Relaxed surfaces of Nb4FeP (P4/nbm)

Miller indices refer to the conventional cell with roughly a = 6.1 Å, c = 5.0 Å. A slab's termination, or an adsorbate's site, needn't be the most stable one. Unless it was free, the lattice is the bulk crystal's, which may come from another functional.

A (001) slab (12 Fe, 48 Nb and 12 P atoms), relaxed in r2SCAN with the first 24 atoms held:
72
Lattice="8.6748 0 0 0 8.6704 0 0 0 28.6041" pbc="T T F"
P 0 0 12.417
P 4.337 0 12.417
P 0 4.335 12.417
P 4.337 4.335 12.417
Nb 2.169 0.767 13.678
Nb 5.1 2.168 13.675
Nb 7.913 2.168 13.675
Nb 2.169 3.568 13.678
Nb 6.506 5.102 13.678
Nb 0.762 6.503 13.675
Nb 3.575 6.503 13.675
Nb 6.506 7.904 13.678
Fe 0 0 14.931
Fe 4.337 0 14.931
Fe 0 4.335 14.931
Fe 4.337 4.335 14.931
Nb 6.506 0.767 16.184
Nb 0.762 2.168 16.187
Nb 3.575 2.168 16.187
Nb 6.506 3.568 16.184
Nb 2.169 5.102 16.184
Nb 5.1 6.503 16.187
Nb 7.913 6.503 16.187
Nb 2.169 7.904 16.184
P 0 0 7.639
P 4.337 0 7.639
P 0 4.335 7.639
P 4.337 4.335 7.639
Nb 2.169 0.783 8.668
Nb 5.125 2.168 8.666
Nb 7.887 2.168 8.666
Nb 2.169 3.553 8.668
Nb 6.506 5.118 8.668
Nb 0.787 6.503 8.666
Nb 3.55 6.503 8.666
Nb 6.506 7.888 8.668
Fe 0 0 9.976
Fe 4.337 0 9.976
Fe 0 4.335 9.976
Fe 4.337 4.335 9.976
Nb 6.506 0.76 11.142
Nb 0.752 2.168 11.139
Nb 3.586 2.168 11.139
Nb 6.506 3.575 11.142
Nb 2.169 5.095 11.142
Nb 5.089 6.503 11.139
Nb 7.923 6.503 11.139
Nb 2.169 7.911 11.142
P 0 0 17.445
P 4.337 0 17.445
P 0 4.335 17.445
P 4.337 4.335 17.445
Nb 2.169 0.761 18.697
Nb 5.094 2.168 18.692
Nb 7.918 2.168 18.692
Nb 2.169 3.574 18.697
Nb 6.506 5.096 18.697
Nb 0.757 6.503 18.692
Nb 3.58 6.503 18.692
Nb 6.506 7.909 18.697
Fe 0 0 20.039
Fe 4.337 0 20.039
Fe 0 4.335 20.039
Fe 4.337 4.335 20.039
Nb 6.506 0.801 21.097
Nb 0.773 2.168 21.075
Nb 3.564 2.168 21.075
Nb 6.506 3.534 21.097
Nb 2.169 5.136 21.097
Nb 5.111 6.503 21.075
Nb 7.901 6.503 21.075
Nb 2.169 7.869 21.097

A (001) slab (12 Fe, 48 Nb and 12 P atoms, net moment 2.5 μB), relaxed in r2SCAN:
72
Lattice="8.6748 0 0 0 8.6704 0 0 0 29.862" pbc="T T F"
P 0 0 7.627
P 4.337 0 7.627
Nb 2.169 0.771 8.656
Nb 5.13 2.187 8.73
Nb 7.882 2.187 8.73
Nb 0.792 6.483 8.73
Nb 3.545 6.483 8.73
Nb 6.506 7.899 8.656
Nb 2.169 3.548 8.775
Nb 6.506 5.122 8.775
Fe 0 4.335 9.82
Fe 4.337 4.335 9.82
Fe 0 0 9.96
Fe 4.337 0 9.96
Nb 6.506 0.769 11.158
Nb 0.759 2.165 11.153
Nb 3.579 2.165 11.153
Nb 6.506 3.58 11.165
Nb 2.169 5.09 11.165
Nb 5.096 6.505 11.153
Nb 7.916 6.505 11.153
Nb 2.169 7.902 11.158
P 0 0 12.425
P 4.337 0 12.425
P 0 4.335 12.41
P 4.337 4.335 12.41
Nb 2.169 0.766 13.678
Nb 5.1 2.171 13.678
Nb 7.912 2.171 13.678
Nb 2.169 3.564 13.676
Nb 6.506 5.106 13.676
Nb 0.763 6.5 13.678
Nb 3.575 6.5 13.678
Nb 6.506 7.904 13.678
Fe 0 0 14.931
Fe 4.337 0 14.931
Fe 0 4.335 14.931
Fe 4.337 4.335 14.931
Nb 6.506 0.766 16.184
Nb 0.763 2.171 16.184
Nb 3.575 2.171 16.184
Nb 6.506 3.564 16.186
Nb 2.169 5.106 16.186
Nb 5.1 6.5 16.184
Nb 7.912 6.5 16.184
Nb 2.169 7.904 16.184
P 0 0 17.437
P 4.337 0 17.437
P 0 4.335 17.452
P 4.337 4.335 17.452
Nb 2.169 0.769 18.704
Nb 5.096 2.165 18.709
Nb 7.916 2.165 18.709
Nb 2.169 3.58 18.697
Nb 6.506 5.09 18.697
Nb 0.759 6.505 18.709
Nb 3.579 6.505 18.709
Nb 6.506 7.902 18.704
Fe 0 0 19.902
Fe 4.337 0 19.902
Fe 0 4.335 20.042
Fe 4.337 4.335 20.042
Nb 0.792 2.187 21.132
Nb 3.545 2.187 21.132
Nb 6.506 3.548 21.087
Nb 2.169 5.122 21.087
Nb 5.13 6.483 21.132
Nb 7.882 6.483 21.132
Nb 6.506 0.771 21.206
Nb 2.169 7.899 21.206
P 0 0 22.235
P 4.337 0 22.235

A (101) slab (12 Fe, 48 Nb and 12 P atoms), relaxed in r2SCAN:
72
Lattice="7.9297 0 0 0.0048 12.2649 0 0 0 25.1844" pbc="T T F"
Nb 3.92 0.953 7.631
Fe 2.322 3.073 7.604
Nb 7.89 4.077 7.634
Nb 3.922 7.085 7.631
Fe 2.325 9.205 7.604
Nb 7.893 10.209 7.634
P 6.38 0.022 7.675
P 6.383 6.155 7.675
Nb 0.839 0.996 8.173
Nb 4.827 4.083 8.161
Nb 0.841 7.129 8.173
Nb 4.83 10.215 8.161
Nb 6.289 2.106 9.291
Nb 2.286 5.142 9.345
Nb 6.292 8.239 9.291
Nb 2.288 11.274 9.345
Fe 4.736 6.085 9.616
Fe 4.738 12.217 9.616
P 0.744 3.054 9.775
P 0.747 9.187 9.775
Nb 3.152 2.101 9.964
Nb 3.155 8.234 9.964
Nb 7.127 5.14 10.051
Nb 7.13 11.272 10.051
Nb 0.754 0.98 11.283
Nb 4.699 4.04 11.281
Nb 0.757 7.112 11.283
Nb 4.702 10.173 11.281
P 3.169 0.019 11.597
Fe 7.109 3.07 11.633
P 3.172 6.152 11.597
Fe 7.112 9.202 11.633
Nb 5.551 1.01 11.939
Nb 5.554 7.142 11.939
Nb 1.608 4.073 12.002
Nb 1.61 10.206 12.002
Nb 3.119 2.061 13.245
Nb 7.065 5.13 13.183
Nb 3.121 8.193 13.245
Nb 7.068 11.262 13.183
Fe 1.561 0.001 13.552
P 5.501 3.051 13.587
Fe 1.563 6.133 13.552
P 5.503 9.184 13.587
Nb 7.916 2.091 13.902
Nb 3.973 5.163 13.903
Nb 7.918 8.223 13.902
Nb 3.976 11.295 13.903
Nb 1.545 4.063 15.134
Nb 1.548 10.196 15.134
Nb 5.518 0.969 15.221
Nb 5.52 7.102 15.221
P 7.926 0.016 15.409
P 7.928 6.149 15.409
Fe 3.937 3.118 15.569
Fe 3.939 9.251 15.569
Nb 6.387 4.061 15.84
Nb 6.389 10.194 15.84
Nb 2.381 0.964 15.894
Nb 2.383 7.097 15.894
Nb 7.831 2.074 17.011
Nb 3.846 5.121 17.023
Nb 7.834 8.207 17.011
Nb 3.848 11.253 17.023
P 2.29 3.048 17.509
P 2.293 9.181 17.509
Nb 4.75 2.118 17.553
Nb 0.782 5.126 17.551
Fe 6.35 6.13 17.581
Nb 4.753 8.25 17.553
Nb 0.785 11.258 17.551
Fe 6.353 12.263 17.581

A (111) slab (8 Fe, 32 Nb and 8 P atoms, net moment 0.1 μB), relaxed in r2SCAN:
48
Lattice="7.9297 0 0 -3.1897 7.2599 0 0 0 27.9162" pbc="T T F"
P 1.678 4.129 7.571
Nb 1.526 1.583 7.885
Nb 0.149 6.126 8.349
Nb 4.698 1.072 8.381
Nb 3.214 5.775 8.785
Fe 3.269 3.094 8.921
Fe -2.344 6.701 9.011
Nb 5.659 4.069 9.309
Nb 7.188 1.355 9.862
Nb 0.753 3.731 9.912
Nb 2.382 1.052 10.424
P 4.8 2.039 10.716
P -0.77 5.7 10.705
Nb 1.649 6.681 10.921
Nb 3.211 3.972 11.442
Nb 4.753 6.343 11.484
Nb -1.582 3.632 12.074
Fe 6.372 1.005 12.313
Fe 0.807 4.664 12.332
Nb 0.831 2.033 12.563
Nb 3.966 1.67 13.148
Nb -0.744 6.589 13.151
Nb 2.385 6.214 13.726
P 2.402 3.611 13.94
P -3.15 7.232 13.976
Nb 4.797 4.629 14.191
Nb 6.406 1.914 14.769
Nb -0.004 4.254 14.766
Nb 1.611 1.55 15.353
Fe 4 2.578 15.603
Fe -1.554 6.179 15.584
Nb 0.835 7.211 15.842
Nb 2.429 4.5 16.432
Nb 3.971 6.871 16.475
Nb 5.533 4.162 16.995
P 5.572 1.544 17.2
P 0.022 5.143 17.211
Nb 0.06 2.532 17.492
Nb -1.501 7.112 18.005
Nb 3.183 2.228 18.054
Nb 1.523 6.774 18.607
Fe 1.596 4.142 18.905
Fe 7.103 0.489 18.995
Nb 3.968 5.068 19.132
Nb 5.674 2.511 19.535
Nb -0.897 4.717 19.567
Nb 0.915 2 20.031
P -2.425 6.714 20.345

A (110) slab (12 Fe, 48 Nb and 12 P atoms), relaxed in r2SCAN with the first 24 atoms held:
72
Lattice="8.6704 0 0 0 10.0546 0 0 0 26.3857" pbc="T T F"
Nb 6.503 1.256 11.727
Nb 2.168 3.771 11.727
Nb 6.503 6.283 11.727
Nb 2.168 8.799 11.727
Fe 0 0 12.49
Fe 4.335 0 12.49
P 0 2.514 12.49
P 4.335 2.514 12.49
Fe 0 5.027 12.49
Fe 4.335 5.027 12.49
P 0 7.541 12.49
P 4.335 7.541 12.49
Nb 2.168 1.256 13.252
Nb 6.503 3.771 13.252
Nb 2.168 6.283 13.252
Nb 6.503 8.799 13.252
Nb 5.102 1.253 14.658
Nb 7.904 1.253 14.658
Nb 0.767 3.774 14.658
Nb 3.568 3.774 14.658
Nb 5.102 6.281 14.658
Nb 7.904 6.281 14.658
Nb 0.767 8.801 14.658
Nb 3.568 8.801 14.658
Nb 2.168 1.323 7.579
Nb 6.503 3.704 7.579
Nb 2.168 6.35 7.579
Nb 6.503 8.731 7.579
Fe 0 0 8.068
Fe 4.335 0 8.068
P 0 2.514 8.137
P 4.335 2.513 8.137
Fe 0 5.027 8.068
Fe 4.335 5.027 8.068
P 0 7.541 8.137
P 4.335 7.541 8.137
Nb 6.503 1.244 8.957
Nb 2.168 3.784 8.957
Nb 6.503 6.271 8.957
Nb 2.167 8.811 8.957
Nb 0.758 1.247 10.305
Nb 3.577 1.247 10.305
Nb 5.093 3.78 10.305
Nb 7.913 3.78 10.305
Nb 0.758 6.274 10.305
Nb 3.577 6.274 10.305
Nb 5.093 8.808 10.305
Nb 7.913 8.808 10.305
Nb 2.167 1.258 16.066
Nb 6.502 3.77 16.066
Nb 2.168 6.285 16.066
Nb 6.503 8.797 16.066
Fe 0 0 16.844
Fe 4.335 0 16.842
P 0 2.514 16.786
P 4.335 2.514 16.786
Fe 0 5.027 16.842
Fe 4.335 5.027 16.844
P 0 7.541 16.786
P 4.335 7.541 16.786
Nb 6.503 1.289 17.748
Nb 2.167 3.738 17.748
Nb 6.503 6.316 17.748
Nb 2.168 8.766 17.748
Nb 0.784 1.224 18.841
Nb 3.547 1.223 18.838
Nb 5.119 3.803 18.841
Nb 7.882 3.805 18.838
Nb 0.788 6.25 18.838
Nb 3.551 6.251 18.841
Nb 5.123 8.832 18.838
Nb 7.886 8.831 18.841
